Relaxed structures from a DFT study of Ti(C2H4)I3 adsorbed on Al-terminated γ-TiAl(110)

They can include metastable forms and reference structures, such as a clean host or a free molecule. Learned potentials proposed many of the starting structures, and made any amorphous part.

A slab (Al48C2H4I3Ti37), relaxed in rev-vdW-DF2 with the first 48 atoms held:
94
Lattice="12.1905 0 0 -4.0635 11.2331 0 0 0 25" pbc="T T F"
Al 0 1.404 6
Al 4.064 1.404 6
Al 8.127 1.404 6
Al 0 4.212 6
Al 4.064 4.212 6
Al 8.127 4.212 6
Al 0 7.021 6
Al 4.064 7.021 6
Al 8.127 7.021 6
Al 0 9.829 6
Al 4.064 9.829 6
Al 8.127 9.829 6
Ti 2.032 0 7.404
Ti 6.095 0 7.404
Ti 10.159 0 7.404
Ti 2.032 2.808 7.404
Ti 6.095 2.808 7.404
Ti 10.159 2.808 7.404
Ti -2.032 5.617 7.404
Ti 2.032 5.617 7.404
Ti 6.095 5.617 7.404
Ti -2.032 8.425 7.404
Ti 2.032 8.425 7.404
Ti 6.095 8.425 7.404
Al 0 1.404 8.808
Al 4.064 1.404 8.808
Al 8.127 1.404 8.808
Al 0 4.212 8.808
Al 4.064 4.212 8.808
Al 8.127 4.212 8.808
Al 0 7.021 8.808
Al 4.064 7.021 8.808
Al 8.127 7.021 8.808
Al 0 9.829 8.808
Al 4.064 9.829 8.808
Al 8.127 9.829 8.808
Ti 2.032 0 10.212
Ti 6.095 0 10.212
Ti 10.159 0 10.212
Ti 2.032 2.808 10.212
Ti 6.095 2.808 10.212
Ti 10.159 2.808 10.212
Ti -2.032 5.617 10.212
Ti 2.032 5.617 10.212
Ti 6.095 5.617 10.212
Ti -2.032 8.425 10.212
Ti 2.032 8.425 10.212
Ti 6.095 8.425 10.212
Al -0.003 1.403 11.632
Al 4.069 1.409 11.624
Al 8.123 1.408 11.624
Al -0.007 4.198 11.619
Al 4.069 4.227 11.636
Al 8.123 4.228 11.641
Al -0.007 7.03 11.613
Al 4.069 7.005 11.633
Al 8.131 7.009 11.621
Al 0.002 9.838 11.626
Al 8.129 9.838 11.611
Al 4.067 9.816 11.653
Ti 2.038 0.007 13.04
Ti 6.103 0.018 13.04
Ti 10.151 0.007 13.025
Ti 2.031 2.815 13.036
Ti 10.139 2.821 13.048
Ti -1.982 5.617 13.025
Ti 1.947 5.614 13.022
Ti -2.031 8.432 13.034
Ti 2.001 8.408 13.01
Ti 6.138 8.397 12.997
Ti 6.1 2.838 13.055
Ti 6.121 5.626 13.181
Al 4.073 1.4 14.34
Al 8.124 1.407 14.341
Al 8.107 9.853 14.336
Al -0.008 1.411 14.353
Al -0.011 4.199 14.382
Al 3.996 4.202 14.437
Al -0.007 7.033 14.381
Al 4.001 6.969 14.44
Al 8.215 7.026 14.424
Al 0.02 9.831 14.36
Al 8.179 4.235 14.516
Al 4.03 9.852 14.535
Ti 5.954 5.851 15.939
C 4.337 8.996 16.371
C 4.275 7.469 16.478
H 5.341 9.363 16.636
H 3.253 7.136 16.735
H 3.604 9.469 17.048
I 7.78 7.743 17.078
I 7.838 3.961 17.19
I 4.036 4.134 17.173
H 4.877 7.105 17.351

A slab (Al48C2H4I3Ti37), relaxed in rev-vdW-DF2 with the first 48 atoms held:
94
Lattice="12.1905 0 0 -4.0635 11.2331 0 0 0 25" pbc="T T F"
Al 0 1.404 6
Al 4.064 1.404 6
Al 8.127 1.404 6
Al 0 4.212 6
Al 4.064 4.212 6
Al 8.127 4.212 6
Al 0 7.021 6
Al 4.064 7.021 6
Al 8.127 7.021 6
Al 0 9.829 6
Al 4.064 9.829 6
Al 8.127 9.829 6
Ti 2.032 0 7.404
Ti 6.095 0 7.404
Ti 10.159 0 7.404
Ti 2.032 2.808 7.404
Ti 6.095 2.808 7.404
Ti 10.159 2.808 7.404
Ti -2.032 5.617 7.404
Ti 2.032 5.617 7.404
Ti 6.095 5.617 7.404
Ti -2.032 8.425 7.404
Ti 2.032 8.425 7.404
Ti 6.095 8.425 7.404
Al 0 1.404 8.808
Al 4.064 1.404 8.808
Al 8.127 1.404 8.808
Al 0 4.212 8.808
Al 4.064 4.212 8.808
Al 8.127 4.212 8.808
Al 0 7.021 8.808
Al 4.064 7.021 8.808
Al 8.127 7.021 8.808
Al 0 9.829 8.808
Al 4.064 9.829 8.808
Al 8.127 9.829 8.808
Ti 2.032 0 10.212
Ti 6.095 0 10.212
Ti 10.159 0 10.212
Ti 2.032 2.808 10.212
Ti 6.095 2.808 10.212
Ti 10.159 2.808 10.212
Ti -2.032 5.617 10.212
Ti 2.032 5.617 10.212
Ti 6.095 5.617 10.212
Ti -2.032 8.425 10.212
Ti 2.032 8.425 10.212
Ti 6.095 8.425 10.212
Al 0.006 1.417 11.641
Al 4.056 1.42 11.637
Al 8.136 1.391 11.618
Al -0.005 4.199 11.619
Al 4.058 4.196 11.633
Al 8.136 4.223 11.613
Al -0.004 7.029 11.609
Al 8.13 7.03 11.628
Al -0.006 9.835 11.623
Al 4.067 9.83 11.631
Al 8.13 9.831 11.626
Al 4.058 7.008 11.654
Ti 6.093 0.013 13.031
Ti 10.19 0.01 13.049
Ti 6.186 2.806 13.024
Ti 10.113 2.807 13.022
Ti -2.031 5.625 13.033
Ti 1.989 5.586 12.995
Ti 6.126 5.601 13.01
Ti -2.028 8.443 13.042
Ti 2.024 8.432 13.021
Ti 6.091 8.434 13.045
Ti 2.018 0.029 13.061
Ti 1.997 2.818 13.181
Al 0.02 7.039 14.339
Al 0.005 9.827 14.34
Al 4.063 9.847 14.345
Al 4.131 1.397 14.436
Al 8.141 1.392 14.378
Al -0.091 4.219 14.42
Al 4.124 4.16 14.437
Al 8.138 4.225 14.38
Al 8.113 7.021 14.361
Al 8.121 9.819 14.354
Al -0.051 1.423 14.525
Al 4.085 7.051 14.534
Ti 2.17 3.052 15.937
C 3.799 6.193 16.371
C 3.854 4.665 16.473
H 2.798 6.562 16.647
H 4.875 4.327 16.73
H 4.54 6.659 17.044
I 0.354 4.967 17.066
I 0.275 1.187 17.204
I 4.082 1.323 17.171
H 3.249 4.3 17.343

A slab (Al48C2H4I3Ti37), relaxed in rev-vdW-DF2 with the first 48 atoms held:
94
Lattice="12.1905 0 0 -4.0635 11.2331 0 0 0 25" pbc="T T F"
Al 0 1.404 6
Al 4.064 1.404 6
Al 8.127 1.404 6
Al 0 4.212 6
Al 4.064 4.212 6
Al 8.127 4.212 6
Al 0 7.021 6
Al 4.064 7.021 6
Al 8.127 7.021 6
Al 0 9.829 6
Al 4.064 9.829 6
Al 8.127 9.829 6
Ti 2.032 0 7.404
Ti 6.095 0 7.404
Ti 10.159 0 7.404
Ti 2.032 2.808 7.404
Ti 6.095 2.808 7.404
Ti 10.159 2.808 7.404
Ti -2.032 5.617 7.404
Ti 2.032 5.617 7.404
Ti 6.095 5.617 7.404
Ti -2.032 8.425 7.404
Ti 2.032 8.425 7.404
Ti 6.095 8.425 7.404
Al 0 1.404 8.808
Al 4.064 1.404 8.808
Al 8.127 1.404 8.808
Al 0 4.212 8.808
Al 4.064 4.212 8.808
Al 8.127 4.212 8.808
Al 0 7.021 8.808
Al 4.064 7.021 8.808
Al 8.127 7.021 8.808
Al 0 9.829 8.808
Al 4.064 9.829 8.808
Al 8.127 9.829 8.808
Ti 2.032 0 10.212
Ti 6.095 0 10.212
Ti 10.159 0 10.212
Ti 2.032 2.808 10.212
Ti 6.095 2.808 10.212
Ti 10.159 2.808 10.212
Ti -2.032 5.617 10.212
Ti 2.032 5.617 10.212
Ti 6.095 5.617 10.212
Ti -2.032 8.425 10.212
Ti 2.032 8.425 10.212
Ti 6.095 8.425 10.212
Al -0.002 1.422 11.643
Al 4.059 1.417 11.625
Al 8.129 1.391 11.615
Al -0.001 4.209 11.623
Al 8.122 4.226 11.615
Al 0.007 7.015 11.627
Al 4.064 7.012 11.628
Al 8.125 7.03 11.629
Al -0.002 9.828 11.625
Al 4.066 9.827 11.629
Al 8.131 9.837 11.627
Al 4.072 4.2 11.651
Ti 2.004 0.036 13.044
Ti 6.113 0.011 13.012
Ti 6.16 2.818 13.019
Ti 10.086 2.805 13.02
Ti 10.129 5.615 13.024
Ti -2.022 8.434 13.05
Ti 2.024 8.405 13.025
Ti 6.105 8.437 13.034
Ti 10.181 0.013 13.056
Ti 2.031 2.828 13.124
Ti 2.093 5.564 13.085
Ti 6.093 5.622 13.052
Al 4.076 7.056 14.344
Al 8.12 1.393 14.376
Al 4.115 1.462 14.389
Al -0.114 4.181 14.356
Al 8.115 4.225 14.383
Al -0.019 7.018 14.372
Al 8.133 7.026 14.358
Al -0.001 9.794 14.418
Al 4.047 9.836 14.35
Al 8.138 9.827 14.357
Al -0.058 1.424 14.525
Al 4.167 4.234 14.596
Ti 2.132 3.116 15.883
H 5.059 3.774 16.793
C 4.024 4.154 16.818
I 0.591 5.463 16.827
I 0.222 11.17 16.807
H 4.017 5.244 16.961
I 0.325 1.388 17.24
C 3.127 3.433 17.729
H 3.467 2.452 18.08
H 2.617 4.002 18.509

A slab (Al48C2H4I3Ti37), relaxed in rev-vdW-DF2 with the first 48 atoms held:
94
Lattice="12.1905 0 0 -4.0635 11.2331 0 0 0 25" pbc="T T F"
Al 0 1.404 6
Al 4.064 1.404 6
Al 8.127 1.404 6
Al 0 4.212 6
Al 4.064 4.212 6
Al 8.127 4.212 6
Al 0 7.021 6
Al 4.064 7.021 6
Al 8.127 7.021 6
Al 0 9.829 6
Al 4.064 9.829 6
Al 8.127 9.829 6
Ti 2.032 0 7.404
Ti 6.095 0 7.404
Ti 10.159 0 7.404
Ti 2.032 2.808 7.404
Ti 6.095 2.808 7.404
Ti 10.159 2.808 7.404
Ti -2.032 5.617 7.404
Ti 2.032 5.617 7.404
Ti 6.095 5.617 7.404
Ti -2.032 8.425 7.404
Ti 2.032 8.425 7.404
Ti 6.095 8.425 7.404
Al 0 1.404 8.808
Al 4.064 1.404 8.808
Al 8.127 1.404 8.808
Al 0 4.212 8.808
Al 4.064 4.212 8.808
Al 8.127 4.212 8.808
Al 0 7.021 8.808
Al 4.064 7.021 8.808
Al 8.127 7.021 8.808
Al 0 9.829 8.808
Al 4.064 9.829 8.808
Al 8.127 9.829 8.808
Ti 2.032 0 10.212
Ti 6.095 0 10.212
Ti 10.159 0 10.212
Ti 2.032 2.808 10.212
Ti 6.095 2.808 10.212
Ti 10.159 2.808 10.212
Ti -2.032 5.617 10.212
Ti 2.032 5.617 10.212
Ti 6.095 5.617 10.212
Ti -2.032 8.425 10.212
Ti 2.032 8.425 10.212
Ti 6.095 8.425 10.212
Al -0.01 1.391 11.636
Al 4.063 1.391 11.629
Al 8.134 1.401 11.628
Al -0.006 4.216 11.626
Al 4.057 4.197 11.623
Al 8.132 4.222 11.621
Al 4.07 7.006 11.603
Al 8.124 7.027 11.624
Al -0.002 9.805 11.645
Al 4.08 9.845 11.617
Al -0.008 7.034 11.653
Al 8.128 9.848 11.655
Ti 2.042 2.765 13.041
Ti 6.104 2.796 13.024
Ti 2.044 5.608 13.032
Ti 6.062 5.603 13.005
Ti 2.133 8.416 13.018
Ti 6.078 8.433 13.022
Ti 2.034 11.223 12.996
Ti 10.126 2.809 13.052
Ti -2.03 5.648 13.062
Ti -1.957 11.21 13.107
Ti 10.107 0.033 13.187
Ti -2.103 8.45 13.173
Al 0.004 4.235 14.33
Al 8.102 4.228 14.334
Al 4.072 6.989 14.341
Al 8.034 6.966 14.325
Al 0.135 9.796 14.347
Al 0.02 1.445 14.409
Al 4.114 1.39 14.389
Al 4.067 4.182 14.35
Al 0.052 7.045 14.356
Al 8.047 1.42 14.513
Al 4.001 9.825 14.465
Al 7.982 9.835 14.476
Ti 6.15 11.2 15.986
C -2.862 9.755 16.068
H -2.318 10.69 16.24
H -2.252 8.868 16.261
C 7.907 9.747 16.579
H 7.538 8.735 16.791
I -0.163 1.914 17.113
I 4.542 9.183 17.137
I 8.205 1.726 17.209
H 7.774 10.384 17.477
